Relaxed structures from a DFT study of Si substituting for Co at the coincidence interface of B20 CoSi(001) with O-terminated α-quartz SiO2(0001)

They can include metastable forms and reference structures, such as a clean host or a free molecule. Learned potentials proposed many of the starting structures, and made any amorphous part.

A periodic cell (Co80O84Si117, net moment 18.3 μB), relaxed in r2SCAN with the first 53 atoms held:
281
Lattice="8.7644 0 0 -4.3822 17.5288 0 0.4487 0.4788 22.386" pbc="T T T"
Si 4.961 2.106 0.055
Si 5.24 7.024 0.192
Co 1.742 8.999 0.379
Si 0.798 11.449 0.407
Si 0.875 2.585 0.453
Si -3.545 15.672 0.505
Si 0.904 15.664 0.513
Co 1.72 0.313 0.612
Co 6.08 4.742 0.554
Co 1.71 4.808 0.555
Si 0.775 6.864 0.585
Co 6.117 9.206 0.722
Co 1.696 13.531 0.729
Co 6.09 0.322 0.773
Co -2.66 13.545 0.801
Si -0.496 4.602 1.247
Si 8.269 0.207 1.279
Si -0.508 8.976 1.32
Si 3.877 13.313 1.329
Si 3.868 0.141 1.441
Co 3.057 2.437 1.383
Si 3.843 4.599 1.356
Co -1.408 6.84 1.446
Co 3.075 6.915 1.446
Si 3.875 9.056 1.356
Co -1.292 11.284 1.366
Si -0.504 13.457 1.439
Co 7.423 2.461 1.516
Co 2.893 11.208 1.535
Co -1.381 15.606 1.588
Co 3.031 15.618 1.562
Si 5.923 9.866 20.24
Si 1.779 1.91 20.289
Si 1.935 6.838 20.293
Si 1.665 12.05 20.29
Si -2.712 14.77 20.303
Si 1.408 17.558 20.334
Si 5.902 5.007 20.362
O 5.599 11.293 20.96
O 2.257 5.487 21.055
O 2.32 0.68 21.152
O 5.605 1.396 21.216
O 0.958 2.953 21.24
O -2.026 13.551 21.185
O 5.63 6.295 21.336
O 5.339 15.816 21.296
O 1.158 16.252 21.252
O 1.503 8 21.426
O 6.083 8.739 21.401
O 1.635 10.843 21.438
O 1.351 13.187 21.415
O 6.093 3.86 21.544
Si -2.283 12.115 22.076
Co 0.815 1.567 2.701
Co 5.179 1.577 2.748
Si 1.701 3.804 2.694
Si 6.033 3.776 2.683
Co 0.805 5.93 2.731
Co 5.167 5.917 2.718
Si 6.022 8.149 2.748
Si 1.683 8.174 2.71
Co 0.764 10.277 2.671
Co 5.162 10.328 2.794
Si -2.748 12.508 2.773
Si 1.641 12.556 2.791
Co 0.778 14.719 2.843
Co 5.142 14.701 2.797
Si -2.726 16.946 2.774
Si 1.685 16.936 2.803
Si -1.341 5.964 3.536
Si -1.379 10.348 3.537
Si 3.038 1.6 3.56
Si 7.436 1.591 3.568
Co -0.424 3.716 3.643
Co 3.93 3.72 3.621
Si 3.038 5.975 3.556
Co -0.445 8.111 3.638
Si 3.02 10.345 3.592
Si -1.374 14.732 3.647
Si 3.028 14.733 3.62
Co 3.921 8.107 3.653
Co -0.474 12.474 3.669
Co 3.898 12.478 3.703
Co -0.447 16.881 3.713
Co 3.94 16.889 3.68
Co 1.729 0.283 4.925
Co 6.124 0.296 4.931
Co 1.736 4.642 4.89
Co 6.126 4.631 4.857
Co 6.074 9.023 4.906
Co 1.7 9.055 4.903
Co -2.705 13.414 4.937
Co 1.7 13.4 4.931
Si 0.875 2.413 4.971
Si 5.232 2.417 4.953
Si 0.852 6.777 4.955
Si 5.229 6.768 4.951
Si 0.808 11.167 4.979
Si 5.213 11.167 4.998
Si -3.549 15.557 5.019
Si 0.834 15.567 5.033
Si 3.847 0.215 5.849
Si 8.246 0.208 5.831
Co 3.013 2.433 5.847
Co 7.363 2.472 5.807
Si -0.508 4.615 5.759
Si 3.865 4.587 5.764
Co -1.394 6.827 5.789
Co 2.98 6.833 5.82
Si -0.556 8.989 5.768
Si 3.833 8.969 5.797
Co -1.428 11.21 5.839
Si -0.573 13.378 5.816
Si 3.832 13.38 5.824
Co 2.97 15.644 5.831
Co 2.922 11.244 5.874
Co -1.416 15.638 5.882
Co 0.765 1.53 7.103
Co 5.223 1.514 7.069
Si 1.689 3.746 7.143
Co 0.822 5.912 7.104
Co 5.184 5.892 7.081
Si 6.033 8.142 7.12
Co 0.796 10.261 7.096
Co 5.107 10.295 7.124
Co 0.772 14.714 7.135
Si 6.088 3.739 7.214
Si 1.683 8.141 7.183
Si -2.782 12.553 7.208
Co 5.141 14.709 7.16
Si -2.723 16.935 7.232
Si 1.564 12.532 7.271
Si 1.679 16.948 7.295
Si 2.899 14.712 7.874
Si 7.396 1.529 7.965
Co 3.936 3.72 7.969
Co -0.424 3.78 7.961
Si 3.029 5.95 7.955
Si 7.455 6.002 7.953
Co -0.462 8.117 7.965
Si 2.959 10.325 8.017
Si -1.279 10.406 8.017
Co -0.613 12.548 7.965
Si -1.375 14.707 7.99
Si 3.17 1.583 8.051
Co 3.884 8.076 8.073
Co 3.788 12.51 8.052
Co -0.463 16.833 8.184
Co 3.901 16.862 8.198
Co 1.709 0.417 9.241
Co 6.137 9.052 9.186
Co 1.703 4.631 9.298
Co 6.161 4.725 9.253
Si 5.31 6.817 9.34
Co 1.74 8.966 9.418
Si 5.222 11.095 9.419
Co -2.738 13.407 9.387
Si 0.697 2.418 9.536
Si 0.821 6.827 9.464
Si -3.097 15.757 9.527
Co 1.728 16.077 9.465
Co 5.407 0.911 9.615
Co 0.681 11.248 9.57
Co 7.16 2.662 9.84
Si 2.162 13.018 9.806
Co 0.099 14.154 9.755
Co 3.766 14.655 9.829
Si 4.026 4.721 9.937
Si -0.503 9.129 10.036
Si 7.599 0.236 10.197
Co 3.029 2.484 10.214
Si -0.506 4.73 10.196
Co -1.324 7 10.15
Si 4.041 8.98 10.204
Co 3.069 11.033 10.153
Co 2.965 6.685 10.251
Si -1.165 12.266 10.427
Si -0.858 17.581 10.463
Si 4.357 12.771 10.881
Si 1.922 15.03 11.349
Si 5.69 2.183 11.411
Si 1.874 5.115 11.446
Si 1.71 9.985 11.52
O 4.05 7.98 11.615
O 3.786 17.706 11.761
O 0.185 4.944 11.915
O 4.256 2.84 11.99
O 7.123 6.815 12.027
O -1.393 12.004 12.044
O 0.379 14.821 12.009
O -1.131 16.905 11.955
O 0.209 9.995 12.246
O 4.552 12.896 12.497
O 2.743 14.873 12.744
O 6.478 1.889 12.829
O 2.504 4.546 12.836
O 2.489 9.561 12.909
Si -0.694 5.987 12.965
Si -0.425 15.873 12.985
Si 7.832 1.011 13.115
Si 3.663 8.487 13.136
Si -0.57 11.118 13.122
Si 3.624 3.504 13.353
Si 3.725 13.848 13.509
O 0.317 1.927 13.602
O 0.49 6.824 13.683
O 4.918 9.196 13.82
O 0.46 12.07 13.915
O -1.43 15.04 13.927
O 0.579 16.734 13.907
O 7.337 5.012 14.024
O 4.764 4.281 14.148
O 3.08 7.29 14.05
O -1.492 10.312 14.142
O 2.89 2.344 14.186
O 4.756 14.772 14.294
O 3.081 17.53 14.317
O 2.911 12.88 14.496
Si 1.421 2 14.797
Si 1.651 7.019 14.787
Si 6.063 9.57 14.883
Si 6.129 4.533 14.979
Si -2.573 14.598 14.981
Si 1.709 17.052 15.021
Si 1.554 12.264 15.09
O 1.491 0.553 15.489
O -2.37 13.068 15.476
O 6.577 8.204 15.577
O 6.538 3.157 15.704
O 1.799 5.681 15.653
O 1.256 8.27 15.725
O 1.914 10.841 15.743
O 2.052 15.698 15.825
O 1.075 3.146 15.879
O 5.558 0.699 16.002
O 5.511 10.602 16
O 5.821 5.693 16.056
O 0.978 13.296 16.198
O -2.645 15.551 16.269
Si 1.485 9.575 16.638
Si 5.88 12.047 16.633
Si 1.424 4.502 16.688
Si 6.104 7.141 16.702
Si -2.925 17.068 16.741
Si 6 2.06 16.772
Si 1.461 14.67 16.92
O 4.529 12.586 17.331
O 4.728 7.665 17.358
O 0.107 9.945 17.395
O 0.096 4.894 17.519
O 4.428 17.167 17.531
O 4.735 2.676 17.553
O 2.712 4.351 17.642
O 0.178 15.355 17.597
O 2.658 9.296 17.703
O -1.689 11.887 17.716
O -1.663 17.38 17.689
O 7.222 1.756 17.773
O 7.278 7.013 17.801
O 2.632 14.334 17.984
Si 3.824 8.463 18.427
Si 3.801 3.56 18.533
Si -0.62 10.922 18.45
Si 3.789 13.354 18.544
Si -0.669 16.4 18.499
Si 8.193 0.736 18.57
Si -0.522 5.959 18.567
O 0.693 1.539 19.137
O 0.35 17.466 19.141
O 4.744 9.533 19.217
O 0.472 11.836 19.224
O 4.755 4.634 19.314
O 0.673 6.768 19.264
O 4.912 14.179 19.335
O 3.202 7.42 19.47
O -1.414 9.986 19.502
O 3.056 12.269 19.515
O -1.521 15.467 19.495
O 3.051 2.634 19.588
O 7.325 5.165 19.639
O 2.914 17.552 19.715

A periodic cell (Co80O84Si117, net moment 19.7 μB), relaxed in r2SCAN with the first 53 atoms held:
281
Lattice="8.7644 0 0 -4.3822 17.5288 0 0.4487 0.4788 22.386" pbc="T T T"
Si 4.961 2.106 0.055
Si 5.24 7.024 0.192
Co 1.742 8.999 0.379
Si 0.798 11.449 0.407
Si 0.875 2.585 0.453
Si -3.545 15.672 0.505
Si 0.904 15.664 0.513
Co 1.72 0.313 0.612
Co 6.08 4.742 0.554
Co 1.71 4.808 0.555
Si 0.775 6.864 0.585
Co 6.117 9.206 0.722
Co 1.696 13.531 0.729
Co 6.09 0.322 0.773
Co -2.66 13.545 0.801
Si -0.496 4.602 1.247
Si 8.269 0.207 1.279
Si -0.508 8.976 1.32
Si 3.877 13.313 1.329
Si 3.868 0.141 1.441
Co 3.057 2.437 1.383
Si 3.843 4.599 1.356
Co -1.408 6.84 1.446
Co 3.075 6.915 1.446
Si 3.875 9.056 1.356
Co -1.292 11.284 1.366
Si -0.504 13.457 1.439
Co 7.423 2.461 1.516
Co 2.893 11.208 1.535
Co -1.381 15.606 1.588
Co 3.031 15.618 1.562
Si 5.923 9.866 20.24
Si 1.779 1.91 20.289
Si 1.935 6.838 20.293
Si 1.665 12.05 20.29
Si -2.712 14.77 20.303
Si 1.408 17.558 20.334
Si 5.902 5.007 20.362
O 5.599 11.293 20.96
O 2.257 5.487 21.055
O 2.32 0.68 21.152
O 5.605 1.396 21.216
O 0.958 2.953 21.24
O -2.026 13.551 21.185
O 5.63 6.295 21.336
O 5.339 15.816 21.296
O 1.158 16.252 21.252
O 1.503 8 21.426
O 6.083 8.739 21.401
O 1.635 10.843 21.438
O 1.351 13.187 21.415
O 6.093 3.86 21.544
Si -2.283 12.115 22.076
Co 0.815 1.569 2.691
Co 5.181 1.575 2.745
Si 1.695 3.797 2.681
Si 6.031 3.771 2.684
Co 0.801 5.927 2.727
Co 5.168 5.916 2.715
Si 1.684 8.173 2.707
Si 6.026 8.151 2.745
Co 0.769 10.277 2.668
Co 5.173 10.333 2.792
Si -2.737 12.512 2.775
Si 1.657 12.56 2.797
Co 5.145 14.697 2.8
Si -2.724 16.945 2.782
Si 1.688 16.934 2.812
Co 0.79 14.712 2.853
Si -1.344 5.961 3.534
Si 3.04 5.976 3.547
Si -1.37 10.348 3.537
Si 3.035 1.583 3.554
Si 7.427 1.578 3.568
Co -0.434 3.713 3.639
Co 3.928 3.71 3.619
Co -0.443 8.112 3.63
Co 3.924 8.107 3.644
Si 3.031 10.344 3.587
Si -1.361 14.733 3.644
Si 3.035 14.74 3.635
Co -0.453 12.466 3.671
Co 3.909 12.483 3.709
Co -0.435 16.877 3.71
Co 3.937 16.888 3.681
Co 1.718 0.274 4.937
Co 6.11 0.286 4.948
Si 0.849 2.372 4.938
Co 1.716 4.639 4.856
Co 6.112 4.629 4.859
Si 0.847 6.777 4.946
Si 5.234 6.772 4.939
Co 1.709 9.049 4.894
Co 6.087 9.016 4.904
Co -2.674 13.417 4.939
Si 5.229 2.401 4.956
Si 0.832 11.163 4.986
Si 5.24 11.171 4.992
Co 1.725 13.398 4.958
Si -3.551 15.563 5.021
Si 0.847 15.562 5.064
Si 3.855 4.592 5.747
Si 8.233 0.207 5.837
Co 3.021 2.411 5.819
Co 7.342 2.475 5.824
Si -0.53 4.618 5.757
Co -1.384 6.828 5.785
Co 2.975 6.84 5.803
Si -0.544 8.989 5.765
Si 3.845 8.969 5.784
Co -1.393 11.218 5.84
Si -0.509 13.361 5.81
Si 3.858 13.38 5.835
Si 3.835 0.207 5.855
Co 2.942 11.242 5.867
Co -1.406 15.629 5.852
Co 2.974 15.622 5.879
Si 1.65 3.702 6.948
Co 0.749 1.537 7.119
Co 5.168 1.508 7.102
Co 0.836 5.884 7.132
Co 5.173 5.903 7.06
Si 6.043 8.147 7.118
Co 0.814 10.246 7.093
Co 5.13 10.293 7.108
Si 6.029 3.724 7.219
Si 1.681 8.124 7.188
Si -2.735 12.529 7.191
Co 0.811 14.686 7.202
Co 5.149 14.714 7.177
Si -2.728 16.935 7.241
Si 1.644 16.931 7.332
Si 1.65 12.492 7.393
Si -1.395 14.638 7.825
Si 3.068 5.999 7.938
Si 7.446 6.013 7.942
Si 7.335 1.528 7.959
Co -0.393 3.772 7.997
Co 3.829 3.785 7.99
Co -0.463 8.101 7.967
Si 2.987 10.307 7.972
Si -1.268 10.402 8.017
Co 3.913 12.474 8.005
Co -0.544 12.563 8.03
Si 2.983 14.697 7.965
Si 3.14 1.634 8.123
Co 3.891 8.105 8.067
Co 3.881 16.939 8.114
Co -0.508 16.812 8.247
Si 1.475 4.567 9.118
Co 6.122 4.765 9.201
Co 6.121 9.072 9.181
Co 1.733 0.408 9.284
Si 5.283 6.852 9.346
Co 1.748 8.965 9.411
Co -2.727 13.389 9.357
Co 0.655 11.147 9.525
Si 5.221 11.127 9.463
Co 1.76 15.993 9.486
Co 5.521 0.804 9.626
Si 0.481 2.2 9.568
Si 0.753 6.93 9.599
Co 1.961 13.403 9.588
Si -2.525 15.717 9.659
Co 7.094 2.685 9.839
Co -0.258 14.532 9.776
Co 4.1 15.101 9.854
Si 4.055 4.754 10.004
Si -0.54 9.147 10.045
Co 2.948 11.11 10.017
Co 2.602 2.889 10.189
Co 2.907 6.681 10.168
Co -1.37 7.005 10.188
Si 4.003 9.067 10.19
Si 3.282 17.632 10.248
Si -0.69 4.759 10.304
Si -1.047 12.365 10.416
Si -0.783 17.618 10.499
Si 4.078 12.945 10.6
Si 1.661 14.753 11.335
Si 5.69 2.109 11.436
Si 2.025 4.945 11.447
Si 1.636 10.051 11.474
O 4.108 8.164 11.627
O 3.837 17.651 11.816
O 0.243 4.881 11.881
O 4.279 2.753 12.041
O -1.308 12.088 12.029
O 7.141 6.716 12.061
O 0.185 14.882 12.096
O -1.098 17.102 12.053
O 4.34 12.822 12.228
O 0.169 9.964 12.271
O 2.628 14.773 12.652
O 6.546 1.868 12.826
O 2.516 9.756 12.841
O 2.563 4.555 12.947
Si -0.61 5.931 12.972
Si 7.898 1.004 13.143
Si 3.666 8.661 13.123
Si -0.546 11.158 13.117
Si -0.44 16.028 13.083
Si 3.695 3.477 13.392
Si 3.693 13.775 13.353
O 0.386 1.941 13.589
O 0.552 6.813 13.652
O 4.904 9.348 13.856
O 0.538 12.071 13.886
O 0.668 16.824 13.931
O 3.079 7.453 14.025
O 4.821 14.701 13.996
O 4.867 4.264 14.133
O 7.457 4.966 14.063
O -1.429 15.271 14.096
O -1.496 10.422 14.165
O 2.961 2.343 14.264
O 3.164 17.56 14.382
O 2.996 12.86 14.476
Si 1.46 2.045 14.813
Si 1.684 7.08 14.772
Si 6.072 9.658 14.907
Si -2.655 14.657 14.945
Si 6.206 4.544 14.992
Si 1.626 12.262 15.068
Si 1.781 17.091 15.07
O 1.488 0.615 15.536
O -2.39 13.147 15.479
O 6.574 8.272 15.57
O 1.882 5.763 15.666
O 1.211 8.311 15.706
O 1.969 10.846 15.745
O 1.089 3.231 15.844
O 6.586 3.186 15.764
O 2.09 15.714 15.844
O 5.874 5.744 16.018
O 5.63 0.721 16.068
O 5.539 10.663 16.051
O 1.042 13.3 16.166
O -2.965 15.568 16.226
Si 1.477 9.599 16.635
Si 5.884 12.125 16.648
Si 1.434 4.578 16.67
Si 6.109 7.192 16.685
Si -3.02 17.09 16.744
Si 6 2.11 16.823
Si 1.47 14.676 16.913
O 4.715 7.686 17.334
O 4.515 12.638 17.33
O 0.093 10.011 17.363
O 4.681 2.717 17.516
O 0.082 4.978 17.461
O 4.336 17.259 17.518
O 0.152 15.34 17.551
O 2.674 4.397 17.683
O 2.625 9.284 17.717
O -1.683 11.974 17.735
O -1.72 17.291 17.674
O 7.261 7.072 17.812
O 7.16 1.857 17.909
O 2.602 14.355 18.023
Si 3.815 8.463 18.424
Si -0.633 10.965 18.44
Si 3.775 3.585 18.537
Si -0.675 16.372 18.488
Si 8.158 0.795 18.608
Si -0.537 5.998 18.553
Si 3.773 13.377 18.555
O 0.696 1.554 19.138
O 0.351 17.441 19.127
O 4.735 9.526 19.226
O 0.47 11.85 19.229
O 4.747 4.636 19.322
O 0.663 6.778 19.275
O 4.901 14.197 19.342
O 3.203 7.408 19.462
O -1.429 10.008 19.475
O 3.058 12.271 19.517
O -1.498 15.44 19.507
O 3.051 2.631 19.586
O 7.313 5.177 19.612
O 2.921 17.56 19.748

A slab (Co80O84Si117, net moment 10.3 μB), relaxed in r2SCAN with the first 53 atoms held:
281
Lattice="8.7644 0 0 -4.3822 17.5288 0 0 0 35.24" pbc="T T F"
Si 1.779 1.91 15.223
Si 1.935 6.838 15.227
Si 5.923 9.866 15.174
Si 1.665 12.05 15.224
Si -2.712 14.77 15.237
Si 5.79 0.029 15.268
Si 5.902 5.007 15.296
O 5.599 11.293 15.894
O 2.257 5.487 15.989
O 2.32 0.68 16.086
O -2.026 13.551 16.119
O 5.605 1.396 16.151
O 0.958 2.953 16.174
O -3.425 15.816 16.23
O 1.158 16.252 16.186
O 5.63 6.295 16.271
O 6.083 8.739 16.335
O 1.351 13.187 16.349
O 1.503 8 16.36
O 1.635 10.843 16.373
O 6.093 3.86 16.478
Si -2.283 12.115 17.011
Si 5.41 2.585 17.376
Si 5.689 7.503 17.513
Co 2.191 9.478 17.699
Si 1.246 11.928 17.727
Si 1.324 3.064 17.773
Si 1.353 16.142 17.834
Si -3.097 16.15 17.826
Co 2.169 0.791 17.932
Co 6.529 5.221 17.875
Co 2.159 5.287 17.875
Si 1.224 7.343 17.906
Co -2.199 9.685 18.043
Co 2.145 14.01 18.05
Co 6.538 0.801 18.093
Co -2.212 14.024 18.121
Si -0.047 0.686 18.599
Si -0.047 5.081 18.567
Si -0.059 9.455 18.641
Si 4.325 13.792 18.649
Co 3.506 2.916 18.703
Si 4.292 5.077 18.677
Si 4.324 9.534 18.676
Co -0.844 11.763 18.687
Si 4.316 0.619 18.761
Co 7.871 2.94 18.836
Co -0.959 7.318 18.767
Co 3.523 7.393 18.766
Si -0.055 13.936 18.759
Co 3.342 11.687 18.855
Co -0.933 16.084 18.909
Co 3.48 16.097 18.883
O 3.844 3.497 6.537
O -0.762 5.773 6.503
O 3.688 8.122 6.609
O -0.447 11.126 6.561
O -0.389 16.183 6.61
O 7.128 1.285 6.724
O 3.471 12.953 6.708
O 6.382 2.271 7.754
O 1.079 4.447 7.751
O 1.139 9.525 7.78
O 2.353 15.03 7.892
O 2.379 5.024 8.039
Si -0.191 5.531 7.993
O 1.037 14.418 8.022
Si 3.524 3.781 8.1
Si 3.523 8.791 8.069
O 2.446 10.087 8.076
Si -0.081 10.65 8.058
Si 3.44 13.762 8.103
Si -0.117 15.639 8.1
Si 7.634 1.365 8.263
O 4.827 14.461 8.539
O 0.283 1.998 8.621
O 4.853 9.467 8.679
O 0.422 6.808 8.762
O -1.327 9.936 8.788
O -1.363 14.913 8.822
O 2.881 2.526 8.903
O 4.747 4.411 8.944
O 7.404 4.906 8.918
O 2.997 7.632 9.071
O 0.455 11.794 9.06
O 0.414 16.817 9.074
O 7.341 0.171 9.295
O 2.975 12.817 9.33
Si 6.135 9.56 9.646
Si -2.731 14.597 9.598
Si 1.499 2.199 9.669
Si 6.109 4.523 9.796
Si 1.608 7.198 9.773
Si 1.655 12.223 10.036
Si 1.652 17.112 10.054
O 6.428 8.15 10.385
O -2.521 13.226 10.433
O 1.636 0.844 10.515
O 6.43 3.106 10.527
O 1.1 8.465 10.641
O 1.171 3.414 10.683
O -3.101 15.758 10.657
O 1.895 5.98 10.793
O 5.816 10.655 10.799
O 2.117 15.767 10.815
O 2.127 10.936 10.897
O 5.867 5.638 10.95
O 5.54 0.689 11.129
O 1.07 13.334 11.067
Si -2.837 12.089 11.517
Si -2.987 17.123 11.492
Si 1.471 4.675 11.627
Si 6.085 7.112 11.561
Si 1.51 9.651 11.631
Si 5.984 2.118 11.73
Si 1.546 14.664 11.841
O 4.736 7.593 12.316
O 4.554 12.426 12.311
O 0.134 10.052 12.372
O 4.405 17.282 12.363
O 4.734 2.751 12.518
O 0.102 4.934 12.454
O -1.694 17.076 12.459
O 2.692 4.413 12.648
O -1.654 12.009 12.638
O 0.276 15.274 12.618
O 7.242 1.904 12.729
O -1.48 7.05 12.664
O 2.621 9.181 12.698
O 2.724 14.292 12.888
Si 8.181 0.797 13.45
Si 3.84 8.4 13.373
Si -0.637 11.012 13.386
Si -0.649 16.325 13.413
Si 3.779 3.597 13.492
Si -0.537 6.008 13.468
Si 3.833 13.282 13.465
O 0.702 1.519 14.086
O 0.284 17.455 14.11
O 0.656 6.79 14.222
O 4.749 9.493 14.164
O 0.44 11.907 14.206
O 4.72 4.654 14.304
O 4.942 14.136 14.267
O -1.429 10.051 14.431
O 3.054 2.634 14.542
O 3.242 7.379 14.458
O 3.067 12.246 14.476
O -1.494 15.451 14.474
O 7.267 0.054 14.585
O 7.303 5.211 14.551
Co 1.255 2.036 20.026
Si 6.484 4.248 20.022
Si 2.148 4.276 20.017
Co 5.617 6.39 20.032
Si 2.133 8.647 20.03
Co 1.22 10.748 19.994
Co 5.627 2.051 20.09
Co 1.254 6.411 20.057
Si 6.476 8.622 20.067
Co 5.623 10.801 20.116
Si -2.286 12.987 20.091
Si 2.103 13.036 20.11
Co -3.167 15.179 20.115
Si -2.276 17.419 20.116
Si 2.139 17.423 20.135
Co 1.242 15.2 20.162
Si 3.481 2.074 20.886
Si 7.879 2.073 20.917
Si -0.898 6.426 20.863
Si 3.491 6.445 20.877
Si -0.917 10.829 20.86
Si 3.485 10.821 20.909
Si 3.492 15.219 20.946
Co 0.031 4.196 20.951
Co 4.378 4.181 20.963
Co 0 8.582 20.971
Co 4.381 8.579 20.978
Co -0.007 12.948 20.985
Co 4.368 12.949 21.019
Si -0.912 15.205 20.962
Co 0.004 17.357 21.043
Co 4.386 17.372 21.012
Co 2.177 5.115 22.216
Co 6.55 5.112 22.202
Co -2.216 9.497 22.227
Co 2.168 9.527 22.213
Co 2.188 13.876 22.247
Co 2.177 0.768 22.261
Co 6.555 0.755 22.279
Si 1.299 2.885 22.304
Si 5.679 2.875 22.327
Si 1.301 7.25 22.272
Si 5.686 7.243 22.278
Si 1.283 11.644 22.301
Si 5.697 11.642 22.327
Co -2.221 13.884 22.259
Si -3.093 16.041 22.32
Si 1.307 16.04 22.366
Si -0.08 5.078 23.082
Si 4.311 5.075 23.091
Co -0.953 7.316 23.129
Co 3.439 7.306 23.135
Si 4.316 9.449 23.119
Si -0.1 9.471 23.105
Si -0.074 13.835 23.121
Si 4.317 13.85 23.126
Si -0.088 0.703 23.165
Si 4.298 0.684 23.198
Co 3.435 2.933 23.19
Co 7.822 2.939 23.183
Co -0.938 11.68 23.176
Co 3.416 11.705 23.17
Co -0.972 16.11 23.164
Co 3.436 16.114 23.218
Co 1.234 6.384 24.409
Co 5.623 6.379 24.425
Si 2.134 8.622 24.445
Co 1.267 10.743 24.413
Co 1.277 15.124 24.441
Co 1.223 2.007 24.471
Co 5.595 1.996 24.489
Si 2.114 4.25 24.496
Si 6.505 4.247 24.517
Si 6.5 8.619 24.511
Co 5.617 10.764 24.464
Si -2.245 12.993 24.526
Co -3.16 15.173 24.452
Si 2.137 12.999 24.583
Si -2.274 17.38 24.611
Si 2.08 17.313 24.724
Si -0.936 15.14 25.174
Si 3.469 2.075 25.334
Si 7.828 2.077 25.333
Co -0.009 4.226 25.334
Co 4.374 4.23 25.336
Si -0.883 6.459 25.306
Si 3.508 6.455 25.309
Co -0.027 8.613 25.297
Co 4.362 8.562 25.333
Si 3.477 10.845 25.341
Co -0.021 13.026 25.326
Co 4.392 12.964 25.328
Si 3.511 15.09 25.319
Si -0.808 10.854 25.442
Co 4.326 17.381 25.399
Co -0.072 17.301 25.496
Co 2.163 5.176 26.584
Co 6.548 5.197 26.605
Si 1.288 7.357 26.621
Co -2.264 9.509 26.608
Co 2.206 9.471 26.552
Co 2.172 0.813 26.707
Co -2.327 13.944 26.681
Co 6.551 0.843 26.773
Si 1.273 3.002 26.903
Si 5.661 3.023 26.926
Si 5.637 7.295 26.919
Si 5.624 11.643 26.902
Co 2.134 15.834 26.855
Co 0.876 11.365 26.977
Co 0.065 14.919 27.097
Si 1.753 13.433 27.275
Co -3.921 16.042 27.276
Co 3.459 3.038 27.441
Co 7.84 3.017 27.447
Co 3.372 11.741 27.439
Si -1.642 16.258 27.352
Si 4.371 0.949 27.466
Si 0.028 0.955 27.518
Si 4.312 5.184 27.517
Co -0.865 7.347 27.493
Co 3.392 7.324 27.491
Si 4.309 9.493 27.506
Si 4.26 13.827 27.524
Si -0.093 5.103 27.588
Si -0.165 9.481 27.557
Si -0.659 12.802 27.608
Si 2.978 16.921 28.545
Si 1.562 6.385 28.747
Si 2.03 10.422 28.76
